Relaxed structures from a DFT study of CNH2 adsorbed on Al/Ni-terminated NiAl(110)

They can include metastable forms and reference structures, such as a clean host or a free molecule. Learned potentials proposed many of the starting structures, and made any amorphous part.

A slab (Al32CH2NNi32), relaxed in rev-vdW-DF2 with the first 32 atoms held:
68
Lattice="9.9787 0 0 -3.3262 9.408 0 0 0 22.5" pbc="T T F"
Ni 0 0 6
Al 2.495 0 6
Ni 4.989 0 6
Al 7.484 0 6
Al -0.832 2.352 6
Ni 1.663 2.352 6
Al 4.158 2.352 6
Ni 6.652 2.352 6
Ni -1.663 4.704 6
Al 0.832 4.704 6
Ni 3.326 4.704 6
Al 5.821 4.704 6
Al -2.495 7.056 6
Ni 0 7.056 6
Al 2.495 7.056 6
Ni 4.989 7.056 6
Al 0.832 1.176 8.037
Ni 3.326 1.176 8.037
Al 5.821 1.176 8.037
Ni 8.316 1.176 8.037
Ni 0 3.528 8.037
Al 2.495 3.528 8.037
Ni 4.989 3.528 8.037
Al 7.484 3.528 8.037
Al -0.832 5.88 8.037
Ni 1.663 5.88 8.037
Al 4.158 5.88 8.037
Ni 6.653 5.88 8.037
Ni -1.663 8.232 8.037
Al 0.832 8.232 8.037
Ni 3.326 8.232 8.037
Al 5.821 8.232 8.037
Ni 4.982 0.011 10.027
Al 7.484 0.001 10.046
Al 4.149 2.358 10.048
Ni 6.64 2.356 10.027
Al -2.487 7.051 10.048
Ni 5.001 7.054 10.026
Ni -3.32 9.398 10.026
Al 2.494 0.001 10.059
Al 9.138 2.34 10.058
Ni 1.649 2.37 10.054
Ni -1.643 4.697 10.054
Al 0.831 4.705 10.077
Ni 3.304 4.712 10.054
Al 5.82 4.704 10.059
Ni 0.013 7.039 10.054
Al 2.503 7.069 10.057
Ni 8.293 1.146 11.979
Ni 3.322 1.19 11.981
Ni 4.975 3.528 11.981
Ni 6.665 5.882 11.981
Ni -1.66 8.22 11.981
Ni 3.347 8.264 11.979
Ni -0.065 3.438 12.108
Al 2.498 3.527 12.141
Al -0.837 5.885 12.139
Ni 1.727 5.973 12.107
Al 0.826 1.145 12.163
Al 5.815 1.18 12.17
Al 7.455 3.514 12.164
Al 4.186 5.896 12.163
Al 5.825 8.229 12.169
Al 0.835 8.265 12.163
C 0.829 4.708 13.215
N 0.824 4.713 14.572
H 0.322 4.005 15.105
H 1.324 5.424 15.103

A slab (Al32CH2NNi32), relaxed in rev-vdW-DF2 with the first 32 atoms held:
68
Lattice="9.9787 0 0 -3.3262 9.408 0 0 0 22.5" pbc="T T F"
Ni 0 0 6
Al 2.495 0 6
Ni 4.989 0 6
Al 7.484 0 6
Al -0.832 2.352 6
Ni 1.663 2.352 6
Al 4.158 2.352 6
Ni 6.652 2.352 6
Ni -1.663 4.704 6
Al 0.832 4.704 6
Ni 3.326 4.704 6
Al 5.821 4.704 6
Al -2.495 7.056 6
Ni 0 7.056 6
Al 2.495 7.056 6
Ni 4.989 7.056 6
Al 0.832 1.176 8.037
Ni 3.326 1.176 8.037
Al 5.821 1.176 8.037
Ni 8.316 1.176 8.037
Ni 0 3.528 8.037
Al 2.495 3.528 8.037
Ni 4.989 3.528 8.037
Al 7.484 3.528 8.037
Al -0.832 5.88 8.037
Ni 1.663 5.88 8.037
Al 4.158 5.88 8.037
Ni 6.653 5.88 8.037
Ni -1.663 8.232 8.037
Al 0.832 8.232 8.037
Ni 3.326 8.232 8.037
Al 5.821 8.232 8.037
Ni 4.988 0.007 10.02
Al 9.139 2.319 10.014
Al 4.159 2.351 10.044
Ni 6.645 2.35 10.02
Al -2.471 7.04 10.043
Ni 5.026 7.04 10.022
Al 2.523 7.075 10.014
Ni -3.299 9.379 10.023
Al 4.17 9.399 10.037
Ni 1.674 2.37 10.073
Ni -1.625 4.705 10.075
Al 0.84 4.698 10.138
Ni 3.313 4.688 10.073
Al 5.832 4.692 10.058
Ni 0.012 7.02 10.075
Al -0.817 9.402 10.058
Ni 8.323 1.122 11.965
Ni 3.343 1.2 11.982
Ni -0.113 3.271 12.045
Ni 4.972 3.504 11.982
Ni 6.708 5.863 11.976
Ni 1.867 6.072 12.045
Ni -1.628 8.185 11.976
Ni 3.38 8.243 11.965
Al 7.446 3.481 12.149
Al 0.864 8.284 12.15
Al 0.86 1.07 12.167
Al 5.839 1.163 12.164
Al 2.491 3.531 12.246
Al 4.267 5.889 12.167
Al 5.857 8.207 12.18
Al -0.821 5.873 12.27
C 0.891 4.662 12.909
N 0.114 5.211 14.033
H -0.364 4.509 14.611
H 0.617 5.896 14.611

A slab (Al32CH2NNi32), relaxed in rev-vdW-DF2 with the first 32 atoms held:
68
Lattice="9.9787 0 0 -3.3262 9.408 0 0 0 22.5" pbc="T T F"
Ni 0 0 6
Al 2.495 0 6
Ni 4.989 0 6
Al 7.484 0 6
Al -0.832 2.352 6
Ni 1.663 2.352 6
Al 4.158 2.352 6
Ni 6.652 2.352 6
Ni -1.663 4.704 6
Al 0.832 4.704 6
Ni 3.326 4.704 6
Al 5.821 4.704 6
Al -2.495 7.056 6
Ni 0 7.056 6
Al 2.495 7.056 6
Ni 4.989 7.056 6
Al 0.832 1.176 8.037
Ni 3.326 1.176 8.037
Al 5.821 1.176 8.037
Ni 8.316 1.176 8.037
Ni 0 3.528 8.037
Al 2.495 3.528 8.037
Ni 4.989 3.528 8.037
Al 7.484 3.528 8.037
Al -0.832 5.88 8.037
Ni 1.663 5.88 8.037
Al 4.158 5.88 8.037
Ni 6.653 5.88 8.037
Ni -1.663 8.232 8.037
Al 0.832 8.232 8.037
Ni 3.326 8.232 8.037
Al 5.821 8.232 8.037
Al 2.487 0.005 10.047
Ni 4.978 0.003 10.027
Ni 3.338 4.701 10.027
Al 5.829 4.698 10.047
Ni 4.996 7.046 10.027
Ni -0.007 7.066 10.027
Al 2.495 7.056 10.047
Ni 9.965 0.018 10.054
Ni 6.674 2.345 10.054
Al -0.832 2.352 10.078
Ni 1.642 2.359 10.054
Al 4.158 2.352 10.059
Ni -1.649 4.686 10.054
Al 0.84 4.716 10.057
Al -2.495 7.056 10.059
Al 4.15 9.396 10.057
Ni 3.312 1.174 11.981
Ni 5.003 3.53 11.981
Ni 1.683 5.91 11.979
Ni 6.655 5.867 11.981
Ni -1.666 8.246 11.981
Ni 3.305 8.203 11.979
Ni 8.249 1.084 12.11
Al 0.836 1.173 12.141
Al 7.48 3.531 12.142
Ni 0.065 3.621 12.111
Al 5.791 1.162 12.163
Al 2.523 3.542 12.164
Al -0.828 5.912 12.164
Al 4.162 5.877 12.169
Al 0.827 8.235 12.169
Al 5.817 8.201 12.164
C -0.831 2.351 13.216
N -0.83 2.349 14.574
H 8.649 1.637 15.105
H -0.321 3.053 15.106
